Relaxed structures from a DFT study of an O vacancy near the interface of amorphous ZrO2 on amorphous Al2O3

They can include metastable forms and reference structures, such as a clean host or a free molecule. Learned potentials proposed many of the starting structures, and made any amorphous part.

A periodic cell (Al104O315Zr80), relaxed in HSE06:
499
Lattice="11 11 0 -11 11 0 0 0 23.5601" pbc="T T T"
O 0.704 4.496 0.146
Al 3.275 7.121 0.072
Al 3.282 18.135 0.058
Zr 0.006 6.538 0.167
O 0.708 15.502 0.169
Zr 0.029 17.551 0.178
Zr 1.095 9.454 0.383
Zr 4.619 13.232 0.43
Zr -6.392 13.257 0.432
Zr 1.085 20.454 0.383
O -1.38 3.058 0.505
O 3.729 5.395 0.531
O -3.901 7.197 0.543
O 7.138 7.268 0.518
O -1.403 14.083 0.545
O 3.741 16.407 0.537
O -8.723 11.137 0.593
O 2.28 11.144 0.581
Zr -2.888 12.787 0.822
Zr 8.113 12.8 0.794
O -0.933 8.266 1.045
Zr -2.994 8.879 1.025
Zr 8.066 8.916 1.04
Zr -6.545 9.985 1.022
Zr 4.475 9.97 1.048
O -0.9 19.274 1.071
O 1.639 7.537 1.264
O 1.666 18.556 1.252
O 4.362 7.742 1.427
O -6.633 7.763 1.403
O -2.44 10.928 1.422
O 8.568 10.957 1.42
O -3.579 4.939 1.61
O -3.591 15.994 1.62
O 0.851 1.94 1.685
O -4.706 9.798 1.709
O 6.309 9.791 1.73
O 0.862 12.951 1.682
Zr -5.662 5.77 1.884
Zr 5.323 5.768 1.913
O -6.659 12.058 1.989
O 4.337 12.052 1.996
O 4.986 14.649 2.013
O -6.018 14.656 2.03
O -0.795 5.826 2.102
O -0.772 16.851 2.125
Zr -0.004 3.805 2.176
Zr 0.005 14.815 2.188
O 0.736 9.809 2.375
O 0.747 20.794 2.394
O -4.053 12.601 2.595
O 6.956 12.621 2.592
O 3.301 9.838 2.689
O -7.682 9.855 2.688
Zr -8.95 11.566 2.772
Zr 2.073 11.581 2.762
O 1.576 4.314 3.129
Zr -0.386 8.08 3.052
O -2.512 8.926 3.091
O 8.49 8.945 3.115
O 1.592 15.304 3.146
Zr -0.349 19.049 3.09
Zr 2.976 18.911 3.218
Zr 2.961 7.906 3.26
Zr -2.718 5.317 3.41
O 3.897 6.108 3.361
O -4.348 6.673 3.383
O 6.64 6.69 3.407
Zr -3.562 10.759 3.391
Zr 7.428 10.783 3.38
Zr -2.715 16.352 3.411
O 3.928 17.118 3.357
O -1.517 3.573 3.582
Zr -5.84 13.338 3.59
Zr 5.184 13.385 3.607
O -1.512 14.606 3.582
O 1.218 7.122 3.942
O 1.267 18.063 3.877
O -7.76 12.612 4.087
O 3.306 12.559 4.128
O -1.965 11.73 4.209
O -4.021 14.948 4.241
O 6.952 14.909 4.234
O 9.027 11.674 4.279
O -1.596 6.95 4.38
O -4.912 9.571 4.431
O 0.965 11.751 4.447
O -1.605 17.96 4.408
O 6.114 9.635 4.488
O -10.026 11.69 4.503
Zr 2.716 4.909 4.629
Zr 2.68 16.001 4.635
O -6.555 14.859 4.71
O 4.417 14.911 4.708
Zr -3.513 7.937 4.861
Zr 7.468 7.961 4.895
O -0.128 8.981 4.956
Zr -2.65 13.509 5.026
O -0.059 19.947 4.991
O -7.539 8.361 5.118
O 3.492 8.416 5.134
Zr 8.357 13.477 5.056
O -4.544 12.51 5.18
O 6.465 12.497 5.209
Zr -0.62 10.845 5.524
Zr 10.406 10.807 5.598
O 1.848 3.371 5.719
O -3.433 5.965 5.686
O 8.566 9.559 5.746
O -2.53 9.655 5.66
O 1.848 14.409 5.706
O -3.461 17.007 5.75
Zr -0.013 7.145 6.02
Zr -8.669 12.377 5.976
Zr 2.321 12.411 5.955
Zr -5.134 15.728 6.001
Zr 5.86 15.759 5.982
O 1.669 5.897 6.141
Zr -6.204 9.437 6.092
Zr -0.094 18.162 6.119
Zr 4.794 9.5 6.16
O -6.855 11.387 6.169
O 1.608 16.948 6.169
O -0.983 1.906 6.338
O -0.734 5.185 6.315
O 4.223 5.93 6.293
O -0.993 12.931 6.307
O -0.773 16.165 6.33
O 4.118 11.455 6.381
O 4.172 16.903 6.454
O -4.476 8.293 6.625
O -3.227 3.492 6.712
O 6.495 8.362 6.661
O 1.249 10.886 6.739
O -3.229 14.476 6.719
O -9.727 10.878 6.835
O -6.119 14.299 7.219
O 4.937 14.298 7.21
Zr 0.754 15.13 7.249
Zr 0.785 4.154 7.28
O 1.154 8.115 7.396
Zr -5.27 12.417 7.385
Zr -2.446 5.242 7.527
Zr 5.783 12.449 7.485
O 1.129 19.111 7.486
Zr 2.999 6.89 7.555
Zr -3.199 9.7 7.57
Zr 7.816 9.747 7.604
O -1.104 10.46 7.579
Zr -2.487 16.259 7.55
O -1.557 7.304 7.659
O 9.934 10.472 7.681
O -3.238 11.803 7.663
O 7.817 11.844 7.738
Zr 2.902 17.915 7.664
O -1.539 18.265 7.704
O -5.183 10.341 7.806
O -4.518 5.344 7.949
O 5.831 10.385 7.939
O 1.577 2.345 7.997
O -7.189 8.729 7.971
O 3.792 8.753 7.956
O 1.574 13.302 7.958
O -4.551 16.29 7.985
Zr -1.377 1.642 8.349
Zr -1.503 12.643 8.282
Zr 0.711 9.882 8.388
O -0.922 3.752 8.463
O -0.97 14.731 8.478
O 1.586 16.454 8.542
Zr 0.763 20.889 8.522
O 1.477 5.587 8.565
O -7.039 11.934 8.673
Zr 5.186 15.282 9.023
O 4.097 12.064 9.057
Zr -5.838 15.229 9.097
O 3.95 6.027 9.208
O -4.844 13.386 9.161
O 6.246 13.483 9.215
O 4.131 17.084 9.44
O -2.638 9.185 9.505
O 8.278 9.155 9.477
Zr -6.62 10.055 9.507
O 0.04 0.734 9.639
O -2.357 5.583 9.565
Zr 4.315 10.041 9.569
O -0.169 11.731 9.587
O -2.408 16.596 9.588
O 2.151 10.504 9.697
O 3.304 14.647 9.741
O 3.285 3.617 9.842
Zr -1.491 7.444 9.823
O -8.751 10.428 9.831
Zr -8.535 12.754 9.759
Zr 2.257 12.819 9.822
Zr -1.521 18.441 9.935
O 0.121 8.688 9.989
O 0.064 19.711 10.093
O -5.176 8.469 10.242
O -2.197 13.247 10.174
O -1.897 2.266 10.254
O -4.913 10.914 10.34
O 2.307 18.375 10.35
Zr 2.306 5.427 10.408
O 5.614 8.518 10.442
Zr 2.206 16.297 10.466
Zr -1.269 4.196 10.743
O 5.912 10.994 10.652
O 0.908 14.7 10.657
Zr -1.41 15.116 10.655
O 2.419 7.482 10.847
O 0.922 3.967 10.853
Zr 5.516 12.907 11.028
Zr -6.539 7.27 11.117
Zr -4.89 12.777 11.102
O -5.21 14.955 11.05
O 5.663 15.06 11.061
O -0.382 17.042 11.124
O -0.463 6.157 11.176
Zr -3.724 9.555 11.223
Zr 7.284 9.617 11.214
O -6.879 12.343 11.251
O -7.3 9.123 11.401
O 3.577 9.544 11.518
Zr -0.954 11.953 11.525
O 3.626 12.687 11.518
Zr -0.779 0.956 11.564
Zr 1.485 9.199 11.552
O -2.511 18.873 11.635
Zr 1.605 19.942 11.596
O -2.349 7.89 11.745
Zr 4.358 7.633 11.758
O 1.232 12.413 11.774
O 8.301 11.31 11.913
O -9.264 12.605 11.862
O -3.022 11.502 11.976
O -2.672 4.479 12.207
O 3.495 5.705 12.171
O -4.802 6.545 12.2
O -2.733 15.503 12.195
O 3.276 16.851 12.19
Al -4.413 4.812 12.29
O 6.178 6.553 12.343
O -0.186 10.219 12.286
O -0.815 13.809 12.28
O 0.1 21.255 12.276
Al 1.141 3.162 12.431
Al 0.901 14.186 12.386
Al -4.477 15.814 12.351
O -0.566 2.81 12.452
Al -0.746 7.167 12.689
Al -7.78 11.853 12.743
Al 2.666 12.199 12.942
O 6.419 13.015 12.865
Al -0.203 17.281 12.888
O 1.152 18.451 13.02
O -4.646 13.189 13.09
Al -3.403 18.345 13.135
Al -3.557 7.337 13.228
O -4.03 9.08 13.209
O 6.936 9.088 13.166
O 0.727 15.799 13.235
O -8.771 10.361 13.396
O -6.273 10.939 13.426
O 2.008 10.387 13.459
Al 8.057 12.278 13.515
O 1.761 4.239 13.645
O 2.179 13.863 13.593
Al -3.066 12.388 13.701
O -1.858 17.34 13.729
Al 2.987 5.542 13.823
O -2.082 6.411 13.817
O 3.908 8.166 13.779
O 4.181 11.602 13.802
O 9.8 11.725 13.846
Al 2.739 17.489 13.797
O -1.306 11.765 13.88
O -4.378 4.567 14.048
O -7.394 8.054 14.092
Al 0.2 10.666 14.089
Al -10.556 10.769 14.053
O -7.495 12.942 14.137
O -4.321 15.62 14.12
Al -2.576 4.56 14.196
Al -2.549 15.585 14.179
Al -5.718 12.443 14.349
Al 5.578 12.479 14.347
O -2.419 2.787 14.404
Al -7.284 9.84 14.386
Al 3.598 9.982 14.391
O -2.369 13.856 14.521
O 4.341 16.746 14.647
O 6.97 11.411 14.695
O 4.48 5.638 14.755
O 0.921 1.406 14.874
O -4.328 7.234 14.948
O 6.782 7.358 14.945
Al 6.825 9.631 14.862
Al -4.25 9.735 14.858
O -4.116 11.491 14.855
Al 1.503 15.063 14.882
Al -0.788 2.169 14.96
Al 4.928 7.429 15.106
O 0.793 12.164 15.077
Al -0.82 13.119 15.12
O 2.057 6.109 15.238
Al -6.135 7.403 15.226
Al 5.368 15.518 15.27
O 1.937 16.802 15.279
O -0.428 4.046 15.357
Al 1.274 4.489 15.428
O -0.289 9.628 15.428
Al -5.451 15.424 15.431
O -0.101 20.729 15.385
O 5.135 9.465 15.463
O 5.192 13.736 15.541
O -0.195 14.835 15.505
O -5.832 9.307 15.566
Al -8.464 12.587 15.738
O 8.267 9.196 15.795
O -7.69 10.899 15.79
O -5.686 13.679 15.768
O -2.878 9.172 15.852
O 3.036 10.755 15.933
O -2.548 16.242 16.013
O -2.672 5.216 16.057
Al -2.9 7.324 16.094
Al -2.768 18.328 16.108
O 2.395 3.399 16.157
Al 2.134 12.286 16.226
O 2.346 14.136 16.191
O 9.658 12.29 16.436
O -0.996 18.117 16.378
O -1.127 7.115 16.506
Al 9.355 10.475 16.484
O -1.38 12.206 16.533
Al -1.765 10.402 16.589
Al -0.749 16.212 16.633
Al -0.91 5.299 16.674
Al 0.007 8.462 16.729
Al 0.07 19.502 16.661
O 4.256 7.32 16.779
O -6.836 7.193 16.863
Al 2.476 6.397 16.977
Al 2.291 17.253 17.015
O 5.704 15.822 17.052
O -5.076 15.932 17.112
O 0.825 5.389 17.238
Al -6.689 10.287 17.163
Al 4.318 10.294 17.167
Al 5.47 13.383 17.33
O 1.571 7.913 17.411
O 1.595 18.914 17.35
Al -3.564 4.712 17.513
O 5.287 11.706 17.5
Al -5.429 13.268 17.483
O 7.214 13.879 17.497
Al -3.312 15.661 17.564
O 0.708 16.503 17.565
O -3.79 7.106 17.662
O 8.017 11.02 17.747
O -8.291 12.574 17.659
Al 8.503 12.699 17.684
O -3.725 13.846 17.663
O -3.641 18.194 17.675
O -0.687 9.705 17.845
O -5.599 11.582 17.791
Al -2.451 12.655 17.819
O -0.661 20.733 17.78
Al 2.647 3.362 17.922
Al 5.601 7.604 17.948
O -3.005 10.996 17.853
O 2.417 12.492 17.937
Al -5.532 7.557 18.003
Al 2.464 14.331 17.985
O 3.238 5.201 18.101
O 5.526 9.321 18.148
O -1.435 15.378 18.138
O 3.101 16.099 18.127
O -1.266 4.467 18.207
O -5.624 9.249 18.218
O -8.127 10.082 18.271
O 2.959 10.05 18.399
O 4.357 14.102 18.603
O -6.524 14.174 18.623
Al 4.955 4.98 18.669
Al 4.79 15.914 18.656
Al -4.339 10.348 18.807
Al 6.859 10.277 18.828
Al 2.082 8.673 18.927
Al 2.085 19.681 18.873
O 1.252 3.502 19.056
Al 0.262 4.95 19.112
O -3.385 5.125 19.221
Al -8.318 11.573 19.237
O 1.091 14.502 19.152
Al 0.134 16.04 19.238
O -1.925 2.113 19.267
O 5.309 6.614 19.343
O -3.391 16.143 19.293
O -5.802 6.51 19.359
Al -3.088 7.041 19.43
O -1.836 13.051 19.392
Al -0.312 21.428 19.37
Al -0.367 10.363 19.456
Al 2.639 11.483 19.459
Al -3.012 17.999 19.458
O -3.508 8.918 19.623
O -10.142 11.707 19.567
O -1.388 7.011 19.698
O 7.65 8.905 19.67
O -1.29 17.891 19.681
Al -2.156 3.891 19.767
O 0.815 11.603 19.772
Al -2.211 14.839 19.82
O 0.641 20.027 19.847
O 0.645 8.992 19.889
O 1.083 6.242 20.058
O 3.011 7.913 20.184
O 1.095 17.247 20.181
O 3.001 18.939 20.155
O -4.364 11.445 20.316
O 6.675 11.436 20.253
Al 1.004 2.316 20.361
O -8.238 13.001 20.352
Al 0.934 13.275 20.41
O 9.473 10.868 20.548
O 2.696 12.981 20.479
O 5.317 15.393 20.456
O -5.694 15.478 20.488
Al -0.051 7.538 20.598
O -1.608 10.765 20.603
Al -7.047 14.235 20.578
Al 3.932 14.183 20.602
Al -0.01 18.574 20.61
O -0.665 4.183 20.724
O -7.287 10.645 20.657
Al -2.788 12.26 20.734
Al 8.237 12.316 20.677
O 3.716 10.62 20.76
O -0.774 15.248 20.78
Al 2.645 6.299 20.98
Al 2.67 17.314 21.003
O -3.842 7.017 21.125
O -3.228 14.028 21.05
O 7.85 14.082 21.057
Al -5.333 6.07 21.171
Al 5.71 6.117 21.19
O -3.764 18.017 21.164
O 2.912 4.516 21.324
Al -3.843 8.764 21.335
O 2.953 15.52 21.342
Al 7.231 8.752 21.372
Al -7.1 8.919 21.357
Al 3.939 8.87 21.396
Al -5.81 11.308 21.432
Al 5.246 11.276 21.44
O 5.041 13.204 21.602
O -5.994 13.27 21.636
O -5.421 9.394 21.739
O 5.636 9.379 21.696
Al 6.359 14.458 21.825
O -6.729 6.945 21.923
O 4.295 6.956 21.937
Al -4.656 14.483 21.87
O 0.465 2.372 22.082
O 0.411 13.397 22.126
O 0.032 8.017 22.313
Al -1.533 10.614 22.347
Al 9.503 10.667 22.293
O 0.058 19.059 22.324
Al -0.654 3.822 22.542
O -2.57 12.018 22.512
O 8.417 12.03 22.469
O -4.624 5.071 22.572
O 1.918 6.339 22.639
O -2.686 9.291 22.583
O 8.389 9.326 22.576
Al -0.679 14.849 22.585
O -4.61 16.098 22.598
O 1.924 17.332 22.665
O -1.609 5.462 22.935
O -7.93 8.936 23.03
O -1.6 16.496 22.983
Al 2.46 4.54 23.106
O 3.094 8.921 23.059
O 0.01 10.917 23.091
Al 2.472 15.545 23.115
O 0.02 21.949 23.09
O 5.054 11.341 23.228
O -6.002 11.375 23.21
O 2.736 2.772 23.442
O 2.751 13.773 23.441
Al 1.245 1.525 23.511
Al -3.269 5.655 23.541
Al 1.249 12.539 23.513
O -4.447 13.707 23.525
O 6.549 13.701 23.499
Al -3.263 16.707 23.557
